Relaxed crystal structures

IrGe4As3 (P1), relaxed in r2SCAN+rVV10:
{"group": "P1", "cell": {"a": 5.222, "b": 5.916, "c": 11.165, "alpha": 78.54, "beta": 79.9, "gamma": 70.86}, "sites": [["Ir", "1a", 0.832, 0.105, 0.221], ["Ir", "1a", 0.1636, 0.8985, 0.7832], ["Ge", "1a", 0.8325, 0.2692, 0.8476], ["Ge", "1a", 0.4043, 0.1666, 0.6519], ["Ge", "1a", 0.4263, 0.85, 0.9568], ["Ge", "1a", 0.5196, 0.4828, 0.2879], ["Ge", "1a", 0.0757, 0.3858, 0.0999], ["Ge", "1a", 0.0864, 0.0738, 0.3907], ["Ge", "1a", 0.7862, 0.6345, 0.5404], ["Ge", "1a", 0.215, 0.3726, 0.462], ["As", "1a", 0.1749, 0.7273, 0.154], ["As", "1a", 0.5758, 0.834, 0.3525], ["As", "1a", 0.5561, 0.159, 0.0401], ["As", "1a", 0.4833, 0.5135, 0.7139], ["As", "1a", 0.9081, 0.6139, 0.9083], ["As", "1a", 0.8947, 0.9491, 0.6065]]}

PtGe5As2 (P-1), relaxed in r2SCAN+rVV10:
{"group": "P-1", "cell": {"a": 5.257, "b": 5.99, "c": 11.21, "alpha": 77.99, "beta": 79.23, "gamma": 70.27}, "sites": [["Pt", "2i", 0.8432, 0.1062, 0.2198], ["As", "2i", 0.8194, 0.2773, 0.8495], ["As", "2i", 0.4158, 0.1695, 0.6476], ["Ge", "2i", 0.4336, 0.8514, 0.9556], ["Ge", "2i", 0.5271, 0.4873, 0.2855], ["Ge", "2i", 0.0905, 0.3853, 0.0936], ["Ge", "2i", 0.0982, 0.0649, 0.3944], ["Ge", "2i", 0.7845, 0.6285, 0.5418]]}

PtGe2Si3As2 (P-1), relaxed in r2SCAN+rVV10:
{"group": "P-1", "cell": {"a": 5.151, "b": 5.887, "c": 11.008, "alpha": 78.15, "beta": 79.16, "gamma": 70.36}, "sites": [["Pt", "2i", 0.8421, 0.1204, 0.2229], ["As", "2i", 0.8183, 0.2815, 0.8479], ["As", "2i", 0.426, 0.1699, 0.6469], ["Ge", "2i", 0.4451, 0.8437, 0.9548], ["Si", "2i", 0.5239, 0.489, 0.2852], ["Si", "2i", 0.0812, 0.3928, 0.0939], ["Si", "2i", 0.0939, 0.0633, 0.3968], ["Ge", "2i", 0.7829, 0.6309, 0.5441]]}

Sc2HfGe4Se9 (P-1), relaxed in r2SCAN+rVV10:
{"group": "P-1", "cell": {"a": 6.752, "b": 6.92, "c": 10.336, "alpha": 69.49, "beta": 90.81, "gamma": 119.9}, "sites": [["Hf", "1a", 0, 0, 0], ["Sc", "2i", 0.2261, 0.7876, 0.3281], ["Ge", "2i", 0.8959, 0.0941, 0.3152], ["Ge", "2i", 0.5993, 0.4647, 0.3224], ["Se", "2i", 0.2707, 0.204, 0.1593], ["Se", "2i", 0.6262, 0.8927, 0.165], ["Se", "2i", 0.9616, 0.5797, 0.1635], ["Se", "2i", 0.1573, 0.3447, 0.5065], ["Se", "1f", 0.5, 0, 0.5]]}

Sc3Ge6SbTe12 (P-1), relaxed in r2SCAN+rVV10:
{"group": "P-1", "cell": {"a": 7.336, "b": 7.283, "c": 13.93, "alpha": 95.24, "beta": 79.83, "gamma": 119.58}, "sites": [["Sc", "1a", 0, 0, 0], ["Sc", "2i", 0.9137, 0.3268, 0.2462], ["Sb", "1f", 0.5, 0, 0.5], ["Ge", "2i", 0.3044, 0.6707, -0.0043], ["Ge", "2i", 0.2724, 0.0408, 0.248], ["Ge", "2i", 0.8605, 0.6658, 0.5046], ["Te", "2i", 0.958, 0.6677, 0.1238], ["Te", "2i", 0.2816, 0.3275, 0.1235], ["Te", "2i", 0.632, 0.0034, 0.1233], ["Te", "2i", 0.8859, 0.012, 0.3709], ["Te", "2i", 0.1991, 0.6577, 0.3725], ["Te", "2i", 0.5528, 0.3413, 0.3669]]}

Sc3Ge6SbTe12 (C2/m), relaxed in r2SCAN+rVV10:
{"group": "C2/m", "cell": {"a": 7.237, "b": 12.594, "c": 14.237, "beta": 99.53}, "sites": [["Sc", "2a", 0, 0, 0], ["Sc", "4h", 0, 0.1715, 0.5], ["Sb", "2d", 0, 0.5, 0.5], ["Ge", "4i", 0.7592, 0, 0.2304], ["Ge", "8j", 0.2346, 0.1583, 0.231], ["Te", "4i", 0.3681, 0, 0.121], ["Te", "8j", 0.8769, 0.1638, 0.1221], ["Te", "4i", 0.1114, 0, 0.3751], ["Te", "8j", 0.634, 0.1722, 0.378]]}

Sc2HfGe7Te12 (C2/m), relaxed in r2SCAN+rVV10:
{"group": "C2/m", "cell": {"a": 7.227, "b": 12.572, "c": 14.035, "beta": 99.77}, "sites": [["Hf", "2a", 0, 0, 0], ["Sc", "4h", 0, 0.1736, 0.5], ["Ge", "2d", 0, 0.5, 0.5], ["Ge", "4i", 0.7674, 0, 0.2361], ["Ge", "8j", 0.2339, 0.1571, 0.2365], ["Te", "4i", 0.3643, 0, 0.1202], ["Te", "8j", 0.8776, 0.1624, 0.1209], ["Te", "4i", 0.1194, 0, 0.3762], ["Te", "8j", 0.6308, 0.1678, 0.3788]]}

BiSc3Ge6Se12 (C2/m), relaxed in r2SCAN+rVV10:
{"group": "C2/m", "cell": {"a": 6.812, "b": 11.883, "c": 13.422, "beta": 99.21}, "sites": [["Sc", "2a", 0, 0, 0], ["Sc", "4h", 0, 0.1718, 0.5], ["Bi", "2d", 0, 0.5, 0.5], ["Ge", "4i", 0.7585, 0, 0.2287], ["Ge", "8j", 0.2342, 0.1579, 0.2273], ["Se", "4i", 0.3593, 0, 0.1183], ["Se", "8j", 0.8823, 0.1596, 0.1227], ["Se", "4i", 0.1025, 0, 0.3761], ["Se", "8j", 0.6405, 0.1773, 0.3815]]}

BiSc3Ge12Se18 (R-3), relaxed in r2SCAN+rVV10:
{"group": "R-3", "cell": {"a": 6.834, "c": 59.994}, "sites": [["Sc", "3a", 0, 0, 0], ["Bi", "3b", 0, 0, 0.5], ["Sc", "6c", 0, 0, 0.1667], ["Ge", "18f", 0.686, -0.0022, 0.0502], ["Ge", "18f", 0.3422, 0.0012, 0.1067], ["Se", "18f", 0.3193, 0, 0.0268], ["Se", "6c", 0, 0, 0.0823], ["Se", "6c", 0, 0, 0.4169], ["Se", "6c", 0, 0, 0.2492], ["Se", "18f", 0.6884, 0.0235, 0.1401]]}

GeSe (R3m), no spin, relaxed in r2SCAN+rVV10:
{"group": "R3m", "cell": {"a": 3.913, "c": 10.384}, "sites": [["Ge", "3a", 0, 0, 0], ["Se", "3a", 0, 0, 0.4629]]}

Sc3Ge6SbTe12 (P-1), relaxed in r2SCAN+rVV10:
{"group": "P-1", "cell": {"a": 7.336, "b": 8.378, "c": 11.176, "alpha": 100.49, "beta": 71.62, "gamma": 89.69}, "sites": [["Sc", "1a", 0, 0, 0], ["Sc", "2i", 0.497, 0.0845, 0.3356], ["Sb", "1c", 0, 0.5, 0], ["Ge", "2i", 0.9782, 0.1764, 0.695], ["Ge", "2i", 0.0313, 0.3277, 0.3055], ["Ge", "2i", 0.5239, 0.4087, 0.6399], ["Te", "2i", 0.2537, 0.0396, 0.1637], ["Te", "2i", 0.7395, 0.1201, 0.4998], ["Te", "2i", 0.2447, 0.1998, 0.8345], ["Te", "2i", 0.7553, 0.2825, 0.167], ["Te", "2i", 0.2579, 0.3693, 0.4942], ["Te", "2i", 0.74, 0.4585, 0.8348]]}

Sc3Ge10SbTe16 (P-1), relaxed in r2SCAN+rVV10:
{"group": "P-1", "cell": {"a": 7.297, "b": 8.46, "c": 13.937, "alpha": 98.64, "beta": 85, "gamma": 89.9}, "sites": [["Sc", "1a", 0, 0, 0], ["Sc", "2i", 0.6182, 0.064, 0.2525], ["Sb", "1c", 0, 0.5, 0], ["Ge", "2i", 0.2814, 0.1217, 0.4851], ["Ge", "2i", 0.8684, 0.1966, 0.7528], ["Ge", "2i", 0.5129, 0.2549, 0.9966], ["Ge", "2i", 0.1237, 0.3199, 0.2633], ["Ge", "2i", 0.7819, 0.3719, 0.5006], ["Te", "2i", 0.3142, 0.0294, 0.1243], ["Te", "2i", 0.9308, 0.0959, 0.3711], ["Te", "2i", 0.5553, 0.1544, 0.6267], ["Te", "2i", 0.1838, 0.2095, 0.8735], ["Te", "2i", 0.8093, 0.2719, 0.1234], ["Te", "2i", 0.4377, 0.3378, 0.3707], ["Te", "2i", 0.061, 0.407, 0.6252], ["Te", "2i", 0.679, 0.4669, 0.8721]]}

Sc3Ge6SbTe12 (P-1), relaxed in r2SCAN+rVV10:
{"group": "P-1", "cell": {"a": 7.403, "b": 8.411, "c": 11.054, "alpha": 100.68, "beta": 71.16, "gamma": 89.73}, "sites": [["Sc", "1a", 0, 0, 0], ["Sc", "2i", -0.0042, 0.1672, 0.6694], ["Sb", "1c", 0, 0.5, 0], ["Ge", "2i", 0.4629, 0.0926, 0.3491], ["Ge", "2i", 0.5517, 0.2489, 0.9846], ["Ge", "2i", 0.4891, 0.4148, 0.6555], ["Te", "2i", 0.2395, 0.0393, 0.1682], ["Te", "2i", 0.7535, 0.1211, 0.5], ["Te", "2i", 0.2445, 0.1995, 0.8304], ["Te", "2i", 0.7524, 0.284, 0.1662], ["Te", "2i", 0.2493, 0.3744, 0.5008], ["Te", "2i", 0.7581, 0.4532, 0.8238]]}

Sc3Ge6SbTe12 (P-1), relaxed in r2SCAN:
{"group": "P-1", "cell": {"a": 7.387, "b": 7.363, "c": 14.037, "alpha": 95.21, "beta": 79.92, "gamma": 119.45}, "sites": [["Sc", "1a", 0, 0, 0], ["Sc", "2i", 0.9138, 0.3268, 0.2461], ["Sb", "1f", 0.5, 0, 0.5], ["Ge", "2i", 0.3008, 0.6695, -0.005], ["Ge", "2i", 0.2744, 0.0463, 0.2478], ["Ge", "2i", 0.8615, 0.6639, 0.5059], ["Te", "2i", 0.9584, 0.6665, 0.1225], ["Te", "2i", 0.2781, 0.3238, 0.1238], ["Te", "2i", 0.6355, 0.0092, 0.1225], ["Te", "2i", 0.888, 0.0176, 0.3714], ["Te", "2i", 0.1965, 0.6564, 0.3741], ["Te", "2i", 0.5524, 0.337, 0.3664]]}

BiSc3Ge6Te12 (P-1), relaxed in r2SCAN:
{"group": "P-1", "cell": {"a": 7.415, "b": 7.373, "c": 14.074, "alpha": 95.2, "beta": 80.04, "gamma": 119.18}, "sites": [["Sc", "1a", 0, 0, 0], ["Sc", "2i", 0.9133, 0.326, 0.2457], ["Bi", "1f", 0.5, 0, 0.5], ["Ge", "2i", 0.2994, 0.6691, -0.0056], ["Ge", "2i", 0.279, 0.0503, 0.2459], ["Ge", "2i", 0.8598, 0.6631, 0.5071], ["Te", "2i", 0.9599, 0.6668, 0.1215], ["Te", "2i", 0.2767, 0.3232, 0.1232], ["Te", "2i", 0.6371, 0.0097, 0.1221], ["Te", "2i", 0.8956, 0.0198, 0.3697], ["Te", "2i", 0.19, 0.6523, 0.3737], ["Te", "2i", 0.5542, 0.3431, 0.3633]]}

YSc2Ge6SbTe12 (P-1), relaxed in r2SCAN:
{"group": "P-1", "cell": {"a": 7.443, "b": 7.464, "c": 14.146, "alpha": 94.98, "beta": 80.02, "gamma": 119.87}, "sites": [["Y", "1a", 0, 0, 0], ["Sc", "2i", 0.9144, 0.3266, 0.2487], ["Sb", "1f", 0.5, 0, 0.5], ["Ge", "2i", 0.3005, 0.6666, -0.0066], ["Ge", "2i", 0.2769, 0.0547, 0.2505], ["Ge", "2i", 0.8632, 0.6623, 0.5064], ["Te", "2i", 0.9607, 0.6582, 0.1243], ["Te", "2i", 0.2861, 0.3367, 0.1306], ["Te", "2i", 0.6281, 0.0158, 0.1265], ["Te", "2i", 0.8872, 0.0202, 0.3732], ["Te", "2i", 0.1958, 0.6573, 0.3758], ["Te", "2i", 0.5544, 0.3358, 0.3678]]}

YSc2Ge6SbTe12 (C2/m), relaxed in r2SCAN:
{"group": "C2/m", "cell": {"a": 7.317, "b": 12.735, "c": 14.594, "beta": 99.41}, "sites": [["Y", "2a", 0, 0, 0], ["Sc", "4h", 0, 0.172, 0.5], ["Sb", "2d", 0, 0.5, 0.5], ["Ge", "4i", 0.7628, 0, 0.2355], ["Ge", "8j", 0.2345, 0.1575, 0.2364], ["Te", "4i", 0.3736, 0, 0.1305], ["Te", "8j", 0.8782, 0.1652, 0.131], ["Te", "4i", 0.113, 0, 0.3788], ["Te", "8j", 0.6352, 0.1721, 0.3821]]}

YSc2Ge6SbTe12 (C2/m), relaxed in r2SCAN+rVV10:
{"group": "C2/m", "cell": {"a": 7.266, "b": 12.637, "c": 14.458, "beta": 99.42}, "sites": [["Y", "2a", 0, 0, 0], ["Sc", "4h", 0, 0.1713, 0.5], ["Sb", "2d", 0, 0.5, 0.5], ["Ge", "4i", 0.7608, 0, 0.2352], ["Ge", "8j", 0.236, 0.1584, 0.236], ["Te", "4i", 0.3765, 0, 0.1286], ["Te", "8j", 0.8766, 0.1668, 0.1295], ["Te", "4i", 0.1127, 0, 0.3781], ["Te", "8j", 0.6347, 0.1723, 0.3803]]}
